Relaxed structures from a DFT study of an O vacancy holding one H in amorphous In-Ga-Zn oxide (In:Ga:Zn = 5:1:3)

They can include metastable forms and reference structures, such as a clean host or a free molecule. Learned potentials proposed many of the starting structures, and made any amorphous part.

A periodic cell (Ga8HIn40O95Zn24, charge +1), relaxed in r2SCAN:
168
Lattice="12.9606 0 0 0 12.9606 0 0 0 12.9606" pbc="T T T"
O 10.486 2.183 0.073
In 11.477 0.297 0.415
In 6.546 4.041 0.443
O 2.032 4.779 0.432
In 2.255 6.943 0.399
Zn 8.008 11.74 0.432
O 4.522 10.333 0.647
Zn 11.209 3.887 0.725
O 0.445 0.907 0.844
Ga 3.612 3.528 0.849
O 6.681 7.676 0.808
O 8.934 9.925 0.82
O 4.719 5.064 0.888
O 10.541 5.745 1.065
O 6.468 12.745 1.231
O 5.295 2.475 1.335
Zn 0.893 11.802 1.342
O 9.817 12.353 1.321
O 2.783 12.595 1.541
O 11.659 9 1.56
Zn 3.028 9.525 1.711
O 0.679 6.777 1.833
Ga 10.414 10.502 1.889
Zn 11.685 7.048 2.001
O 3.516 7.534 2.04
O 12.441 3.528 2.132
Zn 1.744 1.313 2.228
O 7.295 4.919 2.24
Zn 5.418 11.297 2.228
In 1.052 4.742 2.292
In 5.453 6.454 2.274
In 7.84 8.781 2.356
O 2.679 3.061 2.456
Zn 9.209 5.486 2.482
O 1.483 10.391 2.616
Zn 9.433 0.738 2.659
O 11.957 11.321 2.705
In 6.014 1.214 2.843
O 11.206 1.238 3.293
O 7.982 1.816 3.308
O 4.016 10.207 3.337
O 6.786 10.408 3.34
O 8.844 7.145 3.417
O 9.486 9.882 3.407
In 12.831 9.399 3.492
Ga 11.638 2.95 3.674
Zn 7.305 3.678 3.725
O 6.249 7.769 3.664
In 2.825 11.909 3.697
O 10.208 4.15 3.825
O 4.95 12.737 3.783
O 1.27 0.468 3.924
In 2.649 7.158 3.901
O 11.702 7.535 3.957
In 3.847 3.709 4.087
O 1.785 5.257 4.126
O 4.505 5.675 4.135
O 5.665 2.742 4.436
In 11.517 12.333 4.411
O 9.457 12.555 4.426
In 5.269 9.342 4.703
O 1.129 8.219 4.844
In 10.026 8.389 4.836
In 8.183 10.988 4.817
O 12.956 2.944 5.023
Zn 8.462 1.069 5.175
In 7.484 6.85 5.164
O 7.586 4.736 5.335
O 11.558 10.061 5.258
Ga 0.676 1.284 5.456
O 3.787 8.042 5.489
O 8.039 8.981 5.548
Zn 12.612 7.104 5.673
O 3.158 12.24 5.728
In 9.692 4.575 5.751
In 5.177 12.557 5.935
O 3.097 3.694 5.989
In 1.172 4.513 6.02
O 7.286 12.643 5.95
O 12.299 0.17 6.127
O 9.484 6.71 6.21
In 4.413 6.09 6.322
O 8.651 2.497 6.358
O 12.228 5.359 6.367
O 5.551 10.459 6.473
In 6.568 3.134 6.708
O 1.189 10.517 6.662
O 6.182 7.082 6.792
In 2.107 8.575 6.795
O 2.353 6.288 6.886
Ga 12.417 10.006 6.899
O 1.718 1.416 6.992
H 5.29 4.462 6.972
O 5.221 1.414 7.126
Zn 3.5 2.291 7.17
Zn 7.229 9.547 7.237
O 12.859 8.233 7.375
O 8.77 10.722 7.448
In 1.97 12.222 7.454
O 9.929 4.389 7.787
Zn 8.003 12.448 7.834
Zn 11.596 12.943 7.964
O 1.088 4.107 8.247
O 11.557 10.956 8.198
In 11.971 4.539 8.33
In 9.313 2.421 8.434
In 9.532 6.508 8.365
O 3.12 9.024 8.538
O 3.716 12.121 8.534
O 9.693 0.344 8.573
O 7.181 2.793 8.738
O 10.347 8.386 8.704
Ga 9.95 10.16 8.715
In 4.742 10.339 8.709
O 11.794 2.482 8.838
In 2.301 5.771 8.923
In 6.239 7.134 8.925
O 6.45 9.171 8.929
O 0.475 12.924 8.906
In 1.074 2.039 8.997
O 6.486 12.238 9.019
O 4.392 6.19 9.103
In 4.943 0.689 9.242
O 3.365 2.148 9.203
O 7.81 5.832 9.256
O 11.233 6.024 9.606
In 12.31 8.022 9.555
O 1.246 7.213 9.9
In 7.418 4.021 10.424
O 9.417 2.924 10.498
O 0.41 9.823 10.483
O 9.79 10.626 10.473
Zn 9.79 12.55 10.476
In 2.379 8.868 10.58
In 0.154 11.88 10.736
Zn 3.801 3.206 10.765
O 2.704 4.862 10.768
O 4.087 10.141 10.874
Zn 6.826 11.879 10.875
O 0.701 2.489 11.028
In 11.48 2.527 10.99
Ga 4.45 5.946 11
O 6.089 7.208 11.134
O 11.494 0.338 11.17
O 5.393 4.351 11.171
O 5.121 0.051 11.356
O 1.982 12.545 11.491
Zn 1.048 4.328 11.726
O 9.093 7.602 11.724
O 11.979 7.746 11.661
O 8.352 12.866 11.737
In 10.677 6.194 11.821
O 3.64 7.392 11.848
Zn 8.885 9.534 11.78
O 11.986 4.462 11.913
O 7.03 10.296 11.925
Zn 8.806 1.765 12.085
O 7.058 2.479 12.132
In 5.388 8.994 12.173
Zn 1.673 1.307 12.306
O 7.995 5.092 12.25
Ga 7.535 6.859 12.254
In 3.661 11.776 12.335
O 3.307 2.353 12.445
In 12.731 9.303 12.696
Zn 5.782 1.14 12.804
O 12.542 11.376 12.847
O 1.824 8.99 12.897

A periodic cell (Ga8HIn40O95Zn24, charge +1), relaxed in HSE06:
168
Lattice="12.9606 0 0 0 12.9606 0 0 0 12.9606" pbc="T T T"
O 10.506 2.18 0.051
In 11.491 0.292 0.38
O 2.039 4.79 0.435
In 2.275 6.943 0.415
Zn 8.023 11.756 0.429
In 6.539 4.039 0.451
O 4.495 10.352 0.598
Zn 11.235 3.884 0.724
O 6.682 7.675 0.816
O 8.927 9.945 0.826
O 0.428 0.926 0.862
Ga 3.613 3.525 0.861
O 4.726 5.056 0.917
O 10.553 5.75 1.064
O 6.47 12.749 1.227
O 5.295 2.473 1.333
O 9.849 12.367 1.313
Zn 0.918 11.817 1.351
O 11.664 9.018 1.547
Zn 3.018 9.548 1.704
O 2.739 12.644 1.673
O 0.692 6.769 1.826
Ga 10.418 10.511 1.889
Zn 11.703 7.064 1.997
O 3.516 7.544 2.055
O 12.433 3.566 2.173
O 7.297 4.916 2.237
Zn 5.396 11.319 2.209
Zn 1.697 1.325 2.297
In 1.064 4.747 2.29
In 5.45 6.456 2.284
In 7.84 8.78 2.346
O 2.675 3.08 2.465
Zn 9.21 5.501 2.48
O 1.469 10.376 2.626
Zn 9.447 0.752 2.656
O 11.942 11.319 2.741
In 6.011 1.221 2.832
O 11.185 1.278 3.34
O 7.971 1.811 3.3
O 4.013 10.246 3.317
O 6.775 10.393 3.306
O 8.833 7.161 3.417
O 9.48 9.879 3.391
In 12.816 9.42 3.506
Ga 11.63 2.984 3.71
Zn 7.292 3.681 3.726
O 6.24 7.764 3.676
In 2.811 11.932 3.723
O 4.978 12.748 3.79
O 10.194 4.17 3.857
In 2.624 7.162 3.892
O 1.221 0.469 3.99
O 11.695 7.56 3.955
In 3.852 3.704 4.087
O 1.758 5.283 4.126
O 4.483 5.67 4.132
O 5.658 2.744 4.42
In 11.512 12.373 4.409
O 9.451 12.55 4.409
In 5.25 9.354 4.665
O 1.123 8.227 4.841
In 10.022 8.403 4.827
In 8.172 10.99 4.76
O 12.926 2.96 5.069
Zn 8.443 1.063 5.161
In 7.493 6.873 5.166
O 7.554 4.757 5.336
O 11.55 10.044 5.272
Ga 0.637 1.303 5.504
O 3.772 8.062 5.459
O 8.055 9.005 5.535
Zn 12.606 7.116 5.668
O 3.181 12.249 5.742
In 9.63 4.572 5.761
O 3.03 3.589 5.931
In 5.199 12.556 5.912
O 7.299 12.607 5.938
In 1.186 4.521 6.018
O 12.25 0.186 6.142
O 9.477 6.71 6.215
In 4.431 6.137 6.278
O 8.601 2.495 6.359
O 12.282 5.387 6.401
O 5.536 10.451 6.439
In 6.541 3.143 6.715
O 1.189 10.527 6.661
O 6.193 7.07 6.791
In 2.089 8.574 6.776
H 5.223 4.442 6.927
O 2.401 6.267 6.875
Ga 12.419 10.012 6.901
O 1.694 1.381 7.029
O 5.223 1.4 7.119
Zn 3.483 2.26 7.169
Zn 7.225 9.573 7.22
O 12.873 8.247 7.38
O 8.772 10.698 7.503
In 1.98 12.214 7.46
O 9.956 4.374 7.767
Zn 8.028 12.438 7.825
Zn 11.598 12.928 7.983
O 1.111 4.1 8.249
O 11.559 10.943 8.209
In 11.994 4.536 8.321
In 9.288 2.436 8.431
In 9.559 6.495 8.365
O 3.089 8.998 8.515
O 9.695 0.373 8.575
O 3.7 12.073 8.569
O 7.185 2.857 8.728
O 10.368 8.366 8.725
Ga 9.966 10.136 8.74
In 4.71 10.286 8.655
O 11.825 2.502 8.861
In 2.326 5.759 8.907
In 6.25 7.121 8.924
O 6.412 9.151 8.891
O 0.492 12.909 8.931
In 1.07 2.033 9.013
O 6.502 12.262 9.005
O 4.405 6.2 9.116
In 4.935 0.652 9.215
O 3.381 2.115 9.208
O 7.836 5.854 9.263
O 11.249 6.008 9.599
In 12.327 8.007 9.55
O 1.253 7.189 9.876
In 7.417 4.037 10.433
O 9.42 2.926 10.484
O 0.435 9.817 10.486
O 9.792 10.619 10.486
Zn 9.805 12.543 10.474
In 2.374 8.825 10.569
In 0.178 11.867 10.745
Zn 3.803 3.199 10.763
O 2.714 4.858 10.751
O 4.092 10.077 10.829
Zn 6.854 11.87 10.848
O 0.706 2.473 11.039
In 11.485 2.531 10.986
Ga 4.452 5.94 10.997
O 6.101 7.213 11.138
O 11.513 0.329 11.16
O 5.395 4.353 11.171
O 5.131 0.049 11.332
O 11.993 7.76 11.65
O 1.982 12.519 11.555
Zn 1.068 4.313 11.725
O 8.362 12.869 11.731
In 10.712 6.207 11.829
O 9.109 7.584 11.764
Zn 8.885 9.523 11.793
O 11.989 4.463 11.91
O 3.647 7.376 11.855
O 7.021 10.283 11.906
Zn 8.811 1.776 12.068
O 7.063 2.487 12.143
In 5.396 8.98 12.164
In 3.705 11.713 12.19
Zn 1.683 1.301 12.341
O 7.965 5.087 12.255
Ga 7.538 6.854 12.261
O 3.304 2.366 12.451
In 12.748 9.304 12.698
Zn 5.793 1.134 12.796
O 1.825 8.964 12.884
O 12.565 11.372 12.851

A periodic cell (Ga8HIn40O95Zn24, charge -1), relaxed in r2SCAN:
168
Lattice="12.9606 0 0 0 12.9606 0 0 0 12.9606" pbc="T T T"
O 10.418 2.234 0.088
O 2.047 4.81 0.411
In 2.254 6.97 0.417
Zn 7.993 11.75 0.438
In 11.46 0.383 0.537
In 6.582 4.03 0.452
Zn 11.164 3.933 0.734
O 4.546 10.317 0.688
Ga 3.622 3.567 0.827
O 4.758 5.087 0.816
O 6.71 7.681 0.849
O 8.935 9.939 0.831
O 0.474 0.88 0.852
O 10.504 5.784 1.047
O 5.308 2.493 1.335
Zn 0.884 11.801 1.35
O 9.785 12.362 1.341
O 6.466 12.765 1.262
O 11.661 9.025 1.57
O 2.807 12.57 1.553
O 0.633 6.767 1.77
Zn 3.045 9.516 1.762
Ga 10.426 10.534 1.897
Zn 11.659 7.064 1.987
O 12.443 3.521 2.084
O 3.518 7.527 2.067
Zn 1.793 1.312 2.214
In 1.038 4.75 2.257
O 7.29 4.902 2.274
In 5.475 6.444 2.277
Zn 5.427 11.316 2.269
O 2.663 3.08 2.388
In 7.851 8.81 2.392
Zn 9.21 5.479 2.511
O 1.495 10.405 2.645
Zn 9.354 0.684 2.73
O 11.975 11.353 2.715
In 6.003 1.244 2.87
O 11.201 1.236 3.066
O 7.966 1.812 3.399
O 8.87 7.173 3.407
O 9.496 9.924 3.41
O 4.032 10.209 3.381
O 6.806 10.442 3.388
In 12.85 9.401 3.505
Ga 11.601 2.93 3.616
O 10.229 4.194 3.747
O 6.265 7.751 3.71
In 2.829 11.917 3.73
Zn 7.288 3.687 3.812
O 4.943 12.758 3.814
O 1.259 0.484 3.907
O 11.723 7.532 3.929
In 2.725 7.108 3.969
In 3.767 3.685 4.089
O 1.743 5.257 4.105
O 4.465 5.644 4.072
O 5.605 2.776 4.389
In 11.653 12.506 4.366
O 9.552 12.599 4.51
In 5.309 9.36 4.747
O 1.172 8.187 4.84
In 10.062 8.425 4.826
In 8.231 11.059 4.862
O 12.808 2.898 5.025
In 7.571 6.84 5.184
O 11.594 10.003 5.242
Zn 8.533 1.175 5.294
O 7.697 4.71 5.399
Ga 0.927 1.431 5.471
O 2.535 2.955 5.532
O 3.867 8.009 5.547
O 8.079 9.034 5.533
Zn 12.618 7.076 5.632
In 9.85 4.54 5.759
O 3.131 12.284 5.755
In 1.1 4.464 5.965
In 5.15 12.689 5.976
O 7.295 12.769 5.977
O 12.493 0.161 6.114
O 9.494 2.442 6.237
O 9.547 6.748 6.185
O 12.161 5.34 6.327
In 4.593 6.057 6.348
O 5.578 10.542 6.481
O 1.22 10.44 6.688
O 2.405 6.157 6.757
O 6.321 7.218 6.839
In 2.122 8.479 6.818
In 6.124 3.562 6.85
Ga 12.437 9.955 6.878
O 1.687 1.345 7.188
O 5.058 1.511 7.225
Zn 7.227 9.522 7.223
Zn 3.349 2.519 7.337
O 12.862 8.175 7.351
O 8.729 10.752 7.483
In 1.888 12.197 7.468
O 9.912 4.51 7.852
Zn 7.969 12.485 7.875
Zn 11.578 12.92 7.865
H 3.533 4.019 8.016
O 11.542 10.938 8.12
O 0.981 4.059 8.199
In 9.392 2.453 8.342
In 9.533 6.561 8.349
In 11.943 4.573 8.361
O 7.274 2.969 8.523
O 3.171 8.994 8.508
O 9.694 0.335 8.587
O 3.617 12.035 8.573
O 10.375 8.413 8.727
Ga 9.953 10.181 8.709
In 4.751 10.34 8.685
In 2.416 5.573 8.812
O 11.731 2.513 8.905
In 6.274 7.207 8.989
O 6.486 9.241 8.969
O 6.421 12.285 9.029
O 0.362 12.865 8.975
In 0.972 1.983 9.077
O 4.418 6.324 9.138
In 4.78 0.626 9.275
O 7.842 5.918 9.332
O 3.185 1.944 9.466
In 12.372 7.984 9.546
O 11.239 6.071 9.635
O 1.329 7.138 9.71
In 7.438 4.034 10.367
O 9.348 2.891 10.461
In 2.412 8.788 10.515
O 0.444 9.783 10.482
O 9.835 10.642 10.479
Zn 9.802 12.576 10.486
Zn 3.799 3.194 10.768
O 2.713 4.856 10.773
In 0.101 11.854 10.799
O 4.078 10.11 10.886
Zn 6.787 11.895 10.88
In 11.419 2.538 11.033
Ga 4.44 5.947 11
O 0.646 2.501 11.093
O 5.399 4.35 11.068
O 6.1 7.229 11.194
O 11.46 0.362 11.275
O 5.083 0.002 11.406
O 1.941 12.502 11.546
Zn 1.036 4.351 11.718
O 12.104 7.69 11.681
O 8.33 12.857 11.73
In 10.694 6.229 11.816
O 9.115 7.636 11.762
Zn 8.896 9.573 11.789
O 11.962 4.479 11.917
O 3.625 7.39 11.852
O 7.034 10.311 11.931
Zn 8.76 1.756 12.068
O 7.011 2.475 12.098
O 7.994 5.094 12.245
In 5.392 9.004 12.193
Zn 1.689 1.305 12.289
Ga 7.56 6.869 12.287
In 3.623 11.722 12.369
O 3.326 2.342 12.471
In 12.762 9.293 12.716
Zn 5.712 1.153 12.815
O 1.853 9.024 12.943
O 12.5 11.358 12.876

A periodic cell (Ga8HIn40O95Zn24, charge -1), relaxed in HSE06:
168
Lattice="12.9606 0 0 0 12.9606 0 0 0 12.9606" pbc="T T T"
O 10.454 2.212 0.059
O 2.052 4.819 0.415
In 2.274 6.966 0.431
Zn 8.009 11.758 0.431
In 11.473 0.344 0.455
In 6.564 4.027 0.459
O 4.517 10.339 0.633
Zn 11.194 3.917 0.729
Ga 3.618 3.553 0.838
O 8.928 9.955 0.84
O 0.444 0.893 0.869
O 4.755 5.072 0.859
O 6.708 7.679 0.854
O 10.515 5.776 1.049
O 6.471 12.762 1.248
O 5.298 2.475 1.298
O 9.823 12.373 1.33
Zn 0.914 11.814 1.353
O 11.664 9.04 1.558
Zn 3.027 9.537 1.749
O 2.764 12.621 1.673
O 0.64 6.76 1.755
Ga 10.427 10.536 1.905
Zn 11.671 7.076 1.988
O 12.436 3.56 2.128
O 3.519 7.531 2.079
Zn 5.405 11.33 2.246
Zn 1.738 1.326 2.276
In 1.048 4.761 2.254
O 7.285 4.903 2.265
In 5.473 6.441 2.291
O 2.651 3.094 2.399
In 7.85 8.802 2.383
Zn 9.207 5.489 2.516
Zn 9.373 0.718 2.705
O 1.476 10.396 2.662
In 5.989 1.248 2.84
O 11.954 11.343 2.761
O 11.179 1.293 3.144
O 6.795 10.422 3.348
O 7.946 1.811 3.376
O 8.854 7.185 3.41
O 9.489 9.911 3.4
O 4.028 10.235 3.354
In 12.83 9.421 3.525
Ga 11.599 2.981 3.66
O 6.253 7.751 3.713
In 2.82 11.934 3.744
Zn 7.24 3.692 3.811
O 10.225 4.23 3.792
O 4.973 12.758 3.811
O 11.714 7.553 3.928
O 1.216 0.49 3.972
In 2.707 7.115 3.96
In 3.753 3.693 4.093
O 1.73 5.277 4.101
O 4.448 5.648 4.085
O 5.566 2.769 4.309
In 11.629 12.55 4.357
O 9.53 12.588 4.47
In 5.285 9.369 4.712
O 1.167 8.194 4.837
In 10.05 8.426 4.827
In 8.211 11.055 4.794
O 12.801 2.933 5.069
In 7.562 6.868 5.187
Zn 8.512 1.157 5.259
O 11.578 9.958 5.277
O 7.656 4.745 5.379
Ga 0.846 1.431 5.514
O 3.849 8.027 5.518
O 8.081 9.057 5.524
O 2.554 3.011 5.566
Zn 12.612 7.099 5.636
In 9.758 4.534 5.773
O 3.167 12.264 5.758
In 5.176 12.69 5.947
In 1.12 4.49 5.974
O 7.307 12.72 5.963
O 12.415 0.188 6.125
O 9.527 6.753 6.199
O 9.376 2.456 6.259
In 4.582 6.073 6.309
O 12.218 5.376 6.365
O 5.563 10.527 6.452
O 1.214 10.466 6.677
O 2.441 6.159 6.764
O 6.298 7.19 6.83
In 2.111 8.495 6.79
In 6.106 3.611 6.928
Ga 12.44 9.963 6.895
O 1.68 1.332 7.179
O 5.07 1.495 7.212
Zn 7.227 9.555 7.212
Zn 3.356 2.511 7.33
O 12.892 8.196 7.37
O 8.744 10.72 7.545
In 1.921 12.197 7.462
O 9.938 4.505 7.84
Zn 7.995 12.464 7.86
Zn 11.58 12.91 7.896
H 3.574 4.018 8.067
O 1.001 4.049 8.21
O 11.554 10.929 8.154
In 11.965 4.566 8.346
In 9.377 2.462 8.353
In 9.559 6.548 8.359
O 3.141 8.986 8.482
O 9.693 0.352 8.592
O 7.27 3.001 8.56
In 4.728 10.301 8.627
O 3.612 12.002 8.607
O 10.406 8.388 8.746
Ga 9.977 10.151 8.743
In 2.438 5.56 8.807
O 11.749 2.52 8.906
O 6.448 9.218 8.933
In 6.278 7.192 8.977
O 6.438 12.291 9.011
O 0.4 12.857 8.98
In 0.989 1.978 9.076
In 4.796 0.604 9.233
O 4.422 6.34 9.156
O 7.856 5.928 9.323
O 3.207 1.918 9.454
In 12.394 7.963 9.547
O 11.26 6.049 9.636
O 1.336 7.109 9.717
In 7.441 4.05 10.391
O 9.364 2.904 10.455
In 2.42 8.744 10.492
O 0.482 9.769 10.486
O 9.843 10.625 10.502
Zn 9.813 12.557 10.476
Zn 3.791 3.187 10.762
O 2.722 4.855 10.768
O 4.088 10.052 10.842
In 0.138 11.831 10.784
Zn 6.814 11.882 10.852
In 11.433 2.539 11.017
Ga 4.44 5.94 10.999
O 0.65 2.485 11.087
O 5.401 4.351 11.077
O 11.488 0.342 11.235
O 6.112 7.234 11.193
O 5.098 0.001 11.371
O 1.942 12.479 11.606
Zn 1.057 4.332 11.72
O 12.097 7.716 11.671
O 8.343 12.857 11.722
In 10.727 6.233 11.827
O 9.127 7.609 11.793
Zn 8.899 9.552 11.806
O 11.967 4.474 11.915
O 3.633 7.379 11.86
O 7.029 10.296 11.914
Zn 8.775 1.764 12.048
O 7.031 2.485 12.111
In 5.402 8.992 12.182
In 3.666 11.668 12.223
Zn 1.683 1.297 12.322
O 7.962 5.089 12.254
Ga 7.559 6.863 12.294
O 3.296 2.361 12.467
In 12.782 9.289 12.724
Zn 5.747 1.136 12.793
O 12.531 11.351 12.867
O 1.855 9 12.952

A periodic cell (Ga8HIn40O95Zn24, charge +1), relaxed in r2SCAN:
168
Lattice="12.9606 0 0 0 12.9606 0 0 0 12.9606" pbc="T T T"
O 10.483 2.207 0.037
In 11.457 0.313 0.446
O 2.025 4.809 0.398
In 2.25 6.949 0.387
Zn 8.01 11.732 0.432
In 6.525 4.038 0.499
O 4.522 10.319 0.645
Zn 11.216 3.906 0.719
O 0.442 0.879 0.819
Ga 3.598 3.511 0.813
O 6.681 7.662 0.782
O 8.96 9.92 0.808
O 4.697 5.041 0.966
O 10.547 5.761 1.063
Zn 0.935 11.823 1.24
O 6.483 12.735 1.234
O 5.24 2.432 1.255
O 9.79 12.377 1.351
O 2.815 12.614 1.507
O 11.66 9.001 1.571
Zn 3.028 9.518 1.694
O 0.667 6.786 1.836
Ga 10.427 10.524 1.874
O 12.515 3.466 2.045
Zn 11.68 7.057 2.028
O 3.512 7.538 2.027
Zn 1.741 1.323 2.19
Zn 5.394 11.288 2.205
In 1.06 4.76 2.265
O 7.298 4.921 2.288
In 5.453 6.47 2.267
In 7.852 8.796 2.321
O 2.638 3.074 2.418
Zn 9.178 5.511 2.433
O 1.482 10.428 2.541
Zn 9.391 0.737 2.729
O 11.945 11.323 2.718
In 5.957 1.205 2.805
O 11.219 1.221 3.224
O 6.775 10.408 3.29
O 7.94 1.799 3.387
O 8.901 7.194 3.407
O 9.482 9.958 3.407
O 3.976 10.17 3.35
In 12.864 9.426 3.455
Ga 11.705 2.916 3.593
O 6.273 7.791 3.634
O 10.355 4.203 3.731
In 2.812 11.911 3.662
Zn 7.232 3.645 3.765
O 4.932 12.69 3.756
O 1.272 0.485 3.888
In 2.714 7.167 3.92
In 3.805 3.756 4.035
O 11.712 7.559 3.995
O 1.821 5.248 4.112
O 4.522 5.701 4.119
O 5.567 2.752 4.234
In 11.48 12.336 4.412
O 9.438 12.652 4.525
In 5.269 9.346 4.691
O 1.203 8.293 4.812
In 10.064 8.527 4.85
In 8.141 11.056 4.756
O 0.022 2.96 4.996
In 7.537 6.963 5.127
O 7.983 4.833 5.156
Zn 8.299 1.137 5.272
O 11.608 10.095 5.272
Ga 0.678 1.273 5.426
O 3.858 7.996 5.538
O 8.009 9.049 5.532
In 10.236 5.008 5.579
Zn 12.719 7.209 5.668
O 3.103 12.219 5.704
In 5.125 12.505 5.917
In 1.222 4.514 6.008
H 7.602 4.556 6.012
O 7.226 12.58 5.954
O 12.293 0.182 6.11
O 3.269 3.873 6.067
O 9.55 6.888 6.237
O 12.268 5.428 6.302
In 4.399 5.956 6.331
O 5.509 10.427 6.479
O 8.256 2.314 6.736
O 6.267 6.747 6.761
In 2.189 8.606 6.807
O 1.233 10.518 6.75
O 2.309 6.324 6.873
Ga 12.463 10.009 6.92
O 1.707 1.468 6.953
O 5.084 1.29 7.102
Zn 3.466 2.324 7.181
In 6.291 3.071 7.228
Zn 7.24 9.632 7.244
O 12.881 8.236 7.382
O 8.802 10.736 7.471
In 2.019 12.255 7.488
O 10.002 4.405 7.571
Zn 8.005 12.47 7.835
Zn 11.612 12.87 7.938
O 1.07 4.123 8.194
O 11.579 10.909 8.232
In 11.99 4.58 8.325
In 9.541 2.411 8.353
In 9.491 6.468 8.395
O 9.745 0.309 8.57
O 3.178 8.994 8.571
O 3.729 12.143 8.604
O 10.319 8.351 8.74
Ga 9.952 10.134 8.734
In 4.781 10.363 8.747
O 11.758 2.53 8.829
In 2.289 5.801 8.909
In 6.257 7.039 8.884
O 6.443 9.07 8.863
O 0.468 12.943 8.895
In 1.084 2.047 8.994
O 6.475 12.114 9.001
O 4.408 6.09 9.053
O 3.282 2.146 9.192
O 6.478 2.428 9.242
O 7.788 5.644 9.22
In 5.031 0.744 9.273
O 11.206 6.003 9.599
In 12.295 8.035 9.559
O 1.226 7.22 9.91
O 9.344 2.883 10.387
In 7.335 3.884 10.502
O 0.4 9.823 10.482
O 9.829 10.603 10.495
Zn 9.8 12.528 10.464
In 2.376 8.882 10.58
Zn 3.808 3.204 10.718
O 2.686 4.865 10.728
In 0.119 11.877 10.727
O 4.096 10.137 10.888
Zn 6.831 11.844 10.865
O 0.654 2.498 11.007
In 11.452 2.534 10.993
Ga 4.435 5.933 10.983
O 6.083 7.178 11.088
O 11.482 0.349 11.18
O 5.347 4.352 11.292
O 5.137 0.022 11.372
O 1.939 12.499 11.528
Zn 1.049 4.321 11.71
O 9.063 7.572 11.677
O 11.946 7.754 11.655
O 8.356 12.831 11.723
In 10.658 6.195 11.825
O 3.644 7.388 11.831
Zn 8.888 9.508 11.77
O 11.96 4.47 11.893
O 7.038 10.261 11.924
Zn 8.822 1.712 12.076
O 7.118 2.467 12.246
Ga 7.511 6.821 12.223
In 5.387 8.971 12.166
Zn 1.645 1.3 12.263
O 7.979 5.062 12.273
In 3.669 11.779 12.329
O 3.231 2.381 12.393
In 12.717 9.301 12.691
Zn 5.808 1.118 12.784
O 12.487 11.367 12.845
O 1.811 8.983 12.875
